Relaxed surfaces of CaY2Ge4O12 (Cmme)

Miller indices refer to the conventional cell with roughly a = 14.3 Å, b = 14.3 Å, c = 5.1 Å. A slab's termination, or an adsorbate's site, needn't be the most stable one. Unless it was free, the lattice is the bulk crystal's, which may come from another functional.

A (120) slab (8 Ca, 32 Ge, 96 O and 16 Y atoms), relaxed in r2SCAN with the first 54 atoms held:
152
Lattice="5.0708 0 0 0 31.6711 0 0 0 28.1485" pbc="T T F"
Ge 2.556 11.791 11.9
Ge 2.515 27.626 11.9
O 1.786 2.327 12.421
O 3.821 8.282 12.372
O 3.285 18.162 12.421
O 1.25 24.117 12.372
Y 0 6.32 12.489
Y 0 14.237 12.489
Y 0 22.155 12.489
Y 0 30.073 12.489
O 3.821 4.357 12.606
O 1.786 10.312 12.557
O 1.25 20.193 12.606
O 3.285 26.148 12.557
Ge 2.556 0.849 13.079
Ge 2.515 16.684 13.079
Ge 2.556 8.901 13.347
O 3.367 12.667 13.275
Ge 2.515 24.736 13.347
O 1.704 28.503 13.275
O 3.839 15.695 13.587
O 1.231 31.53 13.587
O 1.231 7.901 13.834
O 3.839 23.736 13.834
O 1.25 5.051 13.99
O 3.821 20.886 13.99
Ca 0 3.155 14.074
Ca 0 18.99 14.074
O 3.821 1.259 14.158
O 1.25 17.094 14.158
O 1.231 14.244 14.314
O 3.839 30.08 14.314
O 3.839 6.45 14.561
O 1.231 22.286 14.561
Ge 2.556 13.244 14.802
Ge 2.515 29.08 14.802
O 3.367 9.477 14.873
O 1.704 25.313 14.873
Ge 2.515 5.461 15.07
Ge 2.556 21.296 15.07
O 1.25 1.952 15.542
O 3.821 17.787 15.542
O 1.786 11.832 15.591
O 3.285 27.668 15.591
O 3.285 3.982 15.727
Y 0 7.907 15.659
Y 0 15.825 15.659
O 1.786 19.818 15.727
Y 0 23.743 15.659
Y 0 31.661 15.659
O 3.821 13.863 15.776
O 1.25 29.698 15.776
Ge 2.556 10.354 16.249
Ge 2.515 26.19 16.249
O 1.82 17.633 7.528
O 3.687 3.473 7.726
O 1.323 27.296 8.005
O 3.507 11.713 8.105
Ca 0.068 16.592 8.056
O 4.285 18.77 8.5
O 1.503 6.277 8.601
O 3.332 22.133 8.618
Ge 2.757 2.52 8.797
Ge 2.723 18.131 8.877
O 2.824 0.734 8.959
O 1.104 2.848 8.986
Ge 2.739 10.472 9.032
Ge 2.237 26.323 9.034
Y 0.005 4.61 9.067
O 3.165 8.807 9.147
O 1.163 14.684 9.076
O 3.395 29.806 9.142
Y 4.866 20.794 9.242
O 1.056 10.723 9.32
Y 0.002 12.612 9.344
O 1.735 24.636 9.336
Y 5.045 28.563 9.309
O 3.9 26.545 9.368
O 3.335 16.535 9.561
Ge 2.391 6.972 9.868
Ge 2.53 23.06 9.86
Ge 2.616 31.071 10.026
O 1.791 19.048 10.074
Ge 2.434 15.139 10.189
O 3.544 3.144 10.319
O 3.966 6.389 10.311
O 1.144 22.103 10.359
O 1.088 30.244 10.519
Ca 4.967 9.026 10.574
O 3.74 14.045 10.589
O 3.647 11.193 10.662
O 1.4 27.103 10.672
Ca 4.968 25.246 10.938
O 3.878 20.569 11.136
O 3.701 23.453 11.082
O 1.272 4.86 11.156
O 1.429 7.64 11.162
O 1.224 12.773 11.332
O 3.968 28.457 11.48
Ge 2.539 3.769 11.61
O 1.67 15.742 11.698
Ge 2.535 19.601 11.657
O 3.313 31.498 11.707
O 3.313 22.317 16.441
Ge 2.535 2.544 16.492
O 1.67 6.402 16.45
Ge 2.539 18.375 16.539
O 3.968 25.359 16.668
O 1.224 9.372 16.816
O 3.878 1.576 17.012
O 1.429 14.504 16.987
O 1.272 17.285 16.992
O 3.701 30.363 17.067
Ca 4.968 28.569 17.211
O 3.647 10.952 17.486
O 1.4 26.713 17.477
O 3.74 8.1 17.56
Ca 4.967 13.118 17.575
O 1.088 23.572 17.629
O 1.144 0.042 17.789
O 3.966 15.756 17.838
O 3.544 19 17.829
Ge 2.434 7.006 17.959
O 1.791 3.097 18.074
Ge 2.616 22.745 18.123
Ge 2.391 15.173 18.281
Ge 2.53 30.756 18.289
O 3.335 5.61 18.587
Y 0.002 9.533 18.805
O 1.056 11.422 18.829
Y 5.045 25.253 18.84
O 3.9 27.271 18.781
O 1.735 29.18 18.812
Y 4.866 1.351 18.906
O 3.165 13.337 19.001
O 3.395 24.01 19.006
O 1.163 7.461 19.072
Ge 2.739 11.673 19.117
Y 0.005 17.534 19.082
Ge 2.237 27.492 19.115
O 1.104 19.297 19.162
O 2.824 21.411 19.19
Ge 2.723 4.014 19.271
Ge 2.757 19.625 19.351
O 3.332 0.012 19.531
O 1.503 15.867 19.547
O 4.285 3.375 19.649
O 3.507 10.432 20.043
Ca 0.068 5.552 20.092
O 1.323 26.52 20.144
O 3.687 18.671 20.422
O 1.82 4.512 20.62

A (210) slab (8 Ca, 32 Ge, 96 O and 16 Y atoms), relaxed in r2SCAN with the first 58 atoms held:
152
Lattice="5.0708 0 0 0 31.7024 0 0 0 27.6601" pbc="T T F"
Ge 2.556 4.161 11.542
Ge 2.515 20.012 11.542
O 1.786 7.852 11.579
O 3.285 23.704 11.579
Ge 2.515 11.949 11.818
Ge 2.556 27.8 11.818
O 3.839 15.36 12.277
O 1.231 31.211 12.277
Y 0 1.581 12.405
O 3.367 5.538 12.417
Ca 0 9.507 12.405
O 1.704 13.476 12.392
Y 0 17.432 12.405
O 1.704 21.389 12.417
Ca 0 25.358 12.405
O 3.367 29.327 12.392
O 1.231 3.653 12.533
O 3.839 19.504 12.533
Ge 2.556 7.064 12.992
Ge 2.515 22.916 12.992
O 3.285 11.161 13.231
O 1.786 27.012 13.231
Ge 2.515 14.853 13.267
Ge 2.556 30.704 13.267
O 3.821 8.04 13.61
O 1.25 23.891 13.61
O 3.821 0.081 13.676
O 1.25 15.932 13.676
O 3.839 2.928 13.984
Y 0 4.753 13.988
O 1.231 6.578 13.993
O 1.231 18.78 13.984
Y 0 20.604 13.988
O 3.839 22.429 13.993
O 1.25 9.425 14.301
O 3.821 25.276 14.301
O 1.25 1.467 14.367
O 3.821 17.318 14.367
Ge 2.515 10.505 14.71
O 3.285 14.197 14.746
Ge 2.556 26.356 14.71
O 1.786 30.048 14.746
Ge 2.515 2.442 14.985
Ge 2.556 18.293 14.985
O 3.839 5.854 15.444
O 1.231 21.705 15.444
Ca 0 0 15.572
O 1.704 3.969 15.56
Y 0 7.926 15.572
O 1.704 11.882 15.584
Ca 0 15.851 15.572
O 3.367 19.82 15.56
Y 0 23.777 15.572
O 3.367 27.733 15.584
O 3.839 9.998 15.7
O 1.231 25.849 15.7
Ge 2.515 13.409 16.159
Ge 2.556 29.26 16.159
O 1.886 6.414 7.584
O 3.185 22.265 7.584
O 4.267 9.352 7.675
O 0.804 25.203 7.675
Y 0.028 7.497 7.936
O 3.595 12.291 7.936
Y 5.043 23.348 7.936
O 1.476 28.142 7.936
O 4.327 5.07 8.293
O 0.744 20.921 8.293
O 3.263 1.612 8.502
O 1.808 17.463 8.502
Ge 2.82 5.699 8.811
Ge 2.251 21.55 8.811
Y 4.96 10.814 8.949
Y 0.11 26.665 8.949
Ge 2.797 13.319 8.99
Ge 2.274 29.17 8.99
Ca 4.909 3.01 9.077
Ca 0.162 18.861 9.077
O 1.271 8.932 9.158
O 1.106 13.155 9.25
O 3.799 24.783 9.158
O 3.964 29.006 9.25
O 3.398 14.981 9.303
O 1.673 30.832 9.303
O 3.581 7.161 9.665
O 1.49 23.012 9.665
Ge 2.508 0.776 9.768
Ge 2.563 16.628 9.768
O 1.871 4.783 10.021
O 3.2 20.634 10.021
Ge 2.618 8.574 10.143
Ge 2.453 24.425 10.143
O 1.133 1.614 10.435
O 3.938 17.465 10.435
O 3.717 9.823 10.611
O 3.628 12.621 10.636
O 1.354 25.675 10.611
O 1.443 28.472 10.636
Y 0.082 14.38 10.768
Y 4.989 30.232 10.768
O 3.696 0.209 10.96
O 1.375 16.06 10.96
O 3.844 3.093 11.175
O 1.226 18.944 11.175
O 1.167 11.055 11.267
O 3.904 26.906 11.267
O 3.264 1.587 16.424
Ge 2.482 5.387 16.383
O 1.806 17.438 16.424
Ge 2.588 21.238 16.383
O 1.165 14.281 16.748
O 3.906 30.132 16.748
O 1.248 6.448 16.918
O 3.823 22.299 16.918
O 1.418 9.338 17.122
Y 0.114 10.981 17.092
O 3.652 25.189 17.122
Y 4.956 26.833 17.092
O 3.674 12.794 17.343
O 1.396 28.645 17.343
O 3.778 15.616 17.487
O 1.293 31.467 17.487
O 4.007 7.996 17.612
O 1.064 23.847 17.612
Ge 2.575 0.864 17.915
O 3.114 4.577 17.895
Ge 2.496 16.715 17.915
O 1.957 20.428 17.895
Ge 2.657 8.859 18.276
Ge 2.414 24.71 18.276
O 3.499 10.497 18.723
O 1.166 12.25 18.699
Y 0.077 14.367 18.727
O 1.572 26.349 18.723
O 3.905 28.101 18.699
Y 4.994 30.218 18.727
O 1.711 2.175 18.798
O 3.36 18.026 18.798
Ge 1.861 3.864 18.865
Ge 3.21 19.715 18.865
O 3.724 0.213 18.996
Ca 0.289 6.836 19.021
Ge 2.866 12.135 18.986
O 1.347 16.064 18.996
Ca 4.782 22.687 19.021
Ge 2.205 27.986 18.986
O 1.978 8.09 19.628
O 3.093 23.942 19.628
O 0.827 4.77 19.778
O 4.244 20.621 19.778
O 3.646 13.252 19.988
O 1.425 29.103 19.988

A (201) slab (6 Ca, 24 Ge, 72 O and 12 Y atoms), relaxed in r2SCAN with the first 44 atoms held:
114
Lattice="11.2302 0 0 2.2749 10.9974 0 0 0 27.6673" pbc="T T F"
Ca 2.29 1.864 11.772
O 3.458 3.814 11.765
O 6.897 6.614 11.78
Ca 9.042 7.363 11.772
O 11.188 8.112 11.765
O 3.397 10.912 11.78
O 4.91 8.57 12.119
O 5.772 2.236 12.36
O 10.112 10.698 12.36
Ge 10.133 1.586 12.909
Ge 8.083 4.103 12.909
Ge 5.674 7.1 12.876
Ge 3.624 9.617 12.876
O 11.546 2.641 13.224
O 9.403 5.273 13.224
O 4.382 6.033 13.305
O 2.317 8.568 13.305
O 8.636 2.46 13.471
Y 6.76 0.932 13.834
O 3.306 1.694 13.798
Y 4.521 3.682 13.834
Y 2.282 6.431 13.834
O 9.081 8.393 13.798
Y 11.274 9.18 13.834
O 10.213 0.17 13.87
O 6.713 4.468 13.87
O 7.159 10.402 14.196
O 2.247 4.294 14.362
O 11.413 6.829 14.362
O 6.392 7.589 14.443
O 4.249 10.22 14.443
Ge 3.387 0.278 14.758
Ge 0.94 3.245 14.791
Ge 10.121 5.762 14.791
Ge 7.711 8.759 14.758
O 5.683 2.163 15.307
O 10.022 10.626 15.307
O 10.885 4.292 15.548
Ca 0 0 15.895
O 1.168 1.949 15.888
O 4.607 4.75 15.902
Ca 6.753 5.499 15.895
O 8.898 6.247 15.888
O 12.337 9.048 15.902
O 8.971 8.867 7.611
O 2.585 2.049 7.831
Ca 11.033 8.95 7.896
O 6.903 10.737 8.067
O 8.699 4.549 8.33
O 9.983 1.112 8.364
O 11.168 4.018 8.624
Ge 3.298 0.677 8.746
Ge 7.699 9.237 8.68
Ge 1.536 3.167 8.83
Ge 10.131 5.474 8.899
O 11.479 6.829 8.993
O 6.502 7.978 8.997
O 2.596 4.527 9.118
O 4.345 10.469 9.1
Y 8.924 2.533 9.398
O 5.835 3.6 9.64
Y 11.072 0.073 9.823
Y 6.939 5.499 9.808
O 2.277 8.558 9.83
O 11.171 10.014 9.757
O 9.084 6.416 9.897
Y 4.545 8.382 9.861
O 7.039 1.186 10.037
O 1.065 2.048 10.022
O 4.564 6.189 10.166
O 4.062 1.34 10.253
O 8.399 9.505 10.357
Ge 12.268 7.508 10.537
Ge 5.622 2.203 10.606
Ge 3.272 5.109 10.632
Ge 9.812 10.562 10.661
O 9.901 1.469 11.193
O 8.078 4.025 11.174
O 1.965 6.181 11.378
O 2.592 6.691 16.289
O 3.464 0.268 16.493
O 7.873 8.963 16.475
Ge 3.376 5.194 17.036
Ge 10.217 10.892 17.007
Ge 5.746 2.304 17.061
Ge 12.71 7.868 17.13
O 9.263 1.063 17.31
O 6.908 3.657 17.415
O 2.057 4.147 17.501
O 6.455 0.711 17.631
O 6.821 6.735 17.645
Y 11.143 4.61 17.807
O 11.43 6.867 17.837
Y 9.003 7.533 17.845
O 3.193 10.765 17.77
Y 2.252 1.682 17.86
O 10.478 9.45 17.911
O 4.335 2.379 18.027
Y 7.029 10.134 18.27
O 4.083 5.738 18.549
O 9.14 5.229 18.567
O 11.143 2.612 18.671
O 2.305 8.503 18.674
Ge 5.63 6.501 18.838
Ge 3.904 9.549 18.768
Ge 7.711 4.27 18.921
Ge 9.667 1.695 18.987
O 5.12 8.238 19.043
O 8.206 8.81 19.303
O 5.1 10.763 19.337
O 8.36 2.778 19.601
O 6.512 5.247 19.836
Ca 11.548 9.369 19.771
O 9.772 0.375 20.057

A (010) slab (6 Ca, 24 Ge, 72 O and 12 Y atoms), relaxed in r2SCAN:
114
Lattice="5.0708 0 0 0 14.1591 0 0 0 36.5736" pbc="T T F"
O 1.632 9.116 7.799
O 3.439 12.123 7.799
Y 0 10.619 7.856
O 1.335 2.787 9.342
O 3.736 4.292 9.342
Ge 2.467 8.761 9.271
Ge 2.604 12.478 9.271
O 3.265 7.131 9.435
O 3.959 9.698 9.402
O 1.112 11.541 9.402
O 1.806 14.107 9.435
Ge 2.314 1.566 9.941
Ge 2.757 5.514 9.941
O 3.957 1.6 10.38
O 1.114 5.48 10.38
O 1.417 8.912 10.65
O 3.653 12.326 10.65
Y 0 3.54 10.883
Ca 0.008 7.256 11.107
Ca 5.063 13.983 11.107
Y 0 10.619 11.307
O 1.499 1.601 11.745
O 3.572 5.478 11.745
O 3.9 8.805 12.135
O 1.171 12.433 12.135
O 3.905 2.718 13.01
O 1.165 4.362 13.01
Ge 2.631 1.557 13.093
Ge 2.44 5.522 13.093
O 1.712 7.132 13.102
O 3.358 14.106 13.102
Ge 2.554 8.729 13.171
O 1.264 9.863 13.211
O 3.806 11.375 13.211
Ge 2.517 12.51 13.171
O 1.723 1.793 14.645
O 3.348 5.287 14.645
Y 0 3.54 14.686
O 3.365 8.84 14.804
Y 0 10.619 14.799
O 1.706 12.398 14.804
Ge 2.505 1.621 16.313
O 3.829 2.734 16.327
O 1.242 4.346 16.327
Ge 2.566 5.458 16.313
O 3.285 0.023 16.443
O 1.786 7.057 16.443
Ge 2.549 8.686 16.404
O 1.231 9.803 16.427
O 3.84 11.435 16.427
Ge 2.522 12.552 16.404
O 1.232 1.758 17.454
O 3.839 5.321 17.454
O 3.817 8.785 17.548
O 1.254 12.454 17.548
Ca 0 0.015 18.287
Y 0 3.54 18.287
Ca 0 7.064 18.287
Y 0 10.619 18.287
O 1.254 8.785 19.025
O 3.817 12.454 19.025
O 3.839 1.758 19.12
O 1.232 5.321 19.12
O 1.786 0.023 20.13
O 3.285 7.057 20.13
O 3.84 9.803 20.147
O 1.231 11.435 20.147
O 1.242 2.734 20.247
O 3.829 4.346 20.247
Ge 2.522 8.686 20.17
Ge 2.549 12.552 20.17
Ge 2.566 1.621 20.26
Ge 2.505 5.458 20.26
O 1.706 8.84 21.769
Y 0 10.619 21.775
O 3.365 12.398 21.769
O 3.348 1.793 21.929
Y 0 3.54 21.887
O 1.723 5.287 21.929
Ge 2.517 8.729 23.403
O 3.806 9.863 23.362
O 1.264 11.375 23.362
Ge 2.554 12.51 23.403
Ge 2.44 1.557 23.481
Ge 2.631 5.522 23.481
O 3.358 7.132 23.472
O 1.712 14.106 23.472
O 1.165 2.718 23.563
O 3.905 4.362 23.563
O 1.171 8.805 24.439
O 3.9 12.433 24.439
O 3.572 1.601 24.828
O 1.499 5.478 24.828
Y 0 10.619 25.267
Ca 5.063 7.256 25.466
Ca 0.008 13.983 25.466
Y 0 3.54 25.69
O 3.653 8.912 25.924
O 1.417 12.326 25.924
O 1.114 1.6 26.194
O 3.957 5.48 26.194
Ge 2.757 1.566 26.632
Ge 2.314 5.514 26.632
O 1.806 7.131 27.139
O 3.265 14.107 27.139
O 3.736 2.787 27.231
O 1.335 4.292 27.231
O 1.112 9.698 27.172
O 3.959 11.541 27.172
Ge 2.604 8.761 27.303
Ge 2.467 12.478 27.303
Y 0 10.619 28.718
O 3.439 9.116 28.774
O 1.632 12.123 28.774

A (401) slab (8 Ca, 32 Ge, 96 O and 16 Y atoms), relaxed in r2SCAN with the first 64 atoms held:
152
Lattice="14.1824 0 0 7.0912 12.3682 0 0 0 26.7476" pbc="T T F"
O 7.865 2.017 11.217
O 13.408 2.017 11.217
O 10.637 2.418 11.435
O 17.728 8.586 11.458
Ge 16.105 9.347 11.785
Ge 19.351 9.347 11.785
Ge 9.014 9.381 11.808
Ge 12.26 9.381 11.808
Ca 0 0 11.923
Ca 7.091 0 11.923
O 9.002 4.71 11.883
O 12.271 4.71 11.883
Y 3.546 6.184 11.923
Y 7.091 6.184 11.923
Y 10.637 6.184 11.923
Y 14.182 6.184 11.923
Ge 9.014 2.987 12.037
Ge 12.26 2.987 12.037
O 9.002 7.658 11.962
O 12.271 7.658 11.962
Ge 1.923 3.021 12.06
Ge 5.168 3.021 12.06
O 3.546 3.782 12.387
O 10.637 9.95 12.41
O 7.865 10.351 12.628
O 13.408 10.351 12.628
O 6.317 4.125 12.689
O 14.957 4.125 12.689
O 1.849 1.464 12.945
O 5.242 1.464 12.945
O 5.18 6.729 13.293
O 16.093 6.729 13.293
O 16.093 9.797 13.455
O 19.363 9.797 13.455
O 8.94 2.694 13.803
O 12.334 2.694 13.803
O 7.865 0.033 14.059
O 13.408 0.033 14.059
O 7.865 6.175 14.12
O 13.408 6.175 14.12
O 10.637 6.576 14.338
O 10.637 0.376 14.36
Ge 9.014 1.137 14.687
Ge 12.26 1.137 14.687
Ge 1.923 1.171 14.711
Ge 5.168 1.171 14.711
Ca 7.091 4.158 14.825
Ca 14.182 4.158 14.825
O 9.002 8.868 14.785
O 12.271 8.868 14.785
Y 7.091 10.342 14.825
Y 10.637 10.342 14.825
Y 14.182 10.342 14.825
Y 17.728 10.342 14.825
Ge 9.014 7.145 14.939
Ge 12.26 7.145 14.939
O 9.002 11.816 14.865
O 12.271 11.816 14.865
Ge 5.168 7.179 14.963
Ge 16.105 7.179 14.963
O 3.546 1.74 15.312
O 17.728 7.94 15.29
O 6.317 2.141 15.531
O 14.957 2.141 15.531
O 5.326 6.346 7.84
O 15.553 6.663 7.973
O 5.033 0.393 8.104
O 2.018 0.544 8.199
O 5.598 3.384 8.219
O 6.216 10.021 8.325
O 14.906 10.195 8.26
O 3.197 4.321 8.517
O 12.118 3.289 8.748
O 14.537 4.09 8.716
Ge 4.967 4.96 8.732
O 17.679 10.687 8.678
O 8.911 0.537 8.772
O 12.326 0.489 8.847
Ca 6.519 7.908 8.786
Y 3.651 2.007 8.897
O 8.911 3.342 8.923
Ge 15.945 5.314 8.894
Ca 14.29 8.24 8.897
Y 14.267 1.724 9.108
Y 6.967 1.856 9.076
Ge 12.904 4.743 9.128
Ge 16.026 11.136 9.095
Ge 19.34 11.072 9.111
Y 10.59 1.744 9.232
Ge 12.221 11.565 9.417
Ge 9.071 4.963 9.466
Ge 9.124 11.602 9.465
O 10.649 5.58 9.659
O 7.771 6.023 9.671
O 13.204 6.276 9.727
O 7.556 12.116 9.938
O 13.729 12.2 9.923
O 12.288 9.833 10.003
O 9.081 9.871 10.031
O 10.676 12.126 10.21
O 1.918 2.408 10.414
O 5.164 2.292 10.499
O 5.064 5.373 10.483
O 16.018 5.591 10.629
O 16.015 10.922 10.919
O 19.411 10.916 10.936
O 6.256 8.175 11.11
O 14.942 8.248 11.129
O 14.942 8.279 15.618
O 6.256 8.352 15.637
O 5.229 5.61 15.811
O 16.015 5.604 15.829
O 16.018 10.935 16.118
O 12.255 1.866 16.249
O 9.009 1.75 16.334
O 19.246 11.154 16.264
O 10.676 4.4 16.538
O 9.081 6.655 16.717
O 12.288 6.693 16.744
O 13.729 4.327 16.825
O 7.556 4.41 16.809
O 13.204 10.25 17.02
O 7.771 10.503 17.077
O 10.649 10.946 17.088
Ge 9.124 4.924 17.282
Ge 12.221 4.961 17.33
Ge 9.071 11.564 17.281
Y 3.498 2.414 17.515
Y 7.176 2.434 17.64
Ge 5.158 5.454 17.636
Ge 12.904 11.783 17.62
Y 14.058 2.302 17.672
Ge 16.026 5.39 17.653
O 1.82 0.816 17.824
Y 10.742 2.151 17.851
O 5.235 3.669 17.901
Ca 14.29 8.287 17.851
Ge 15.945 11.212 17.854
O 7.446 0.068 18.031
O 5.027 0.869 18
O 16.002 3.621 17.976
Ca 6.519 8.618 17.962
Ge 19.149 11.566 18.016
O 3.497 5.84 18.07
O 17.38 12.206 18.23
O 6.216 6.505 18.423
O 12.689 0.774 18.529
O 9.109 3.614 18.548
O 14.906 6.331 18.488
O 12.124 3.765 18.643
O 15.553 9.863 18.775
O 19.509 10.18 18.907
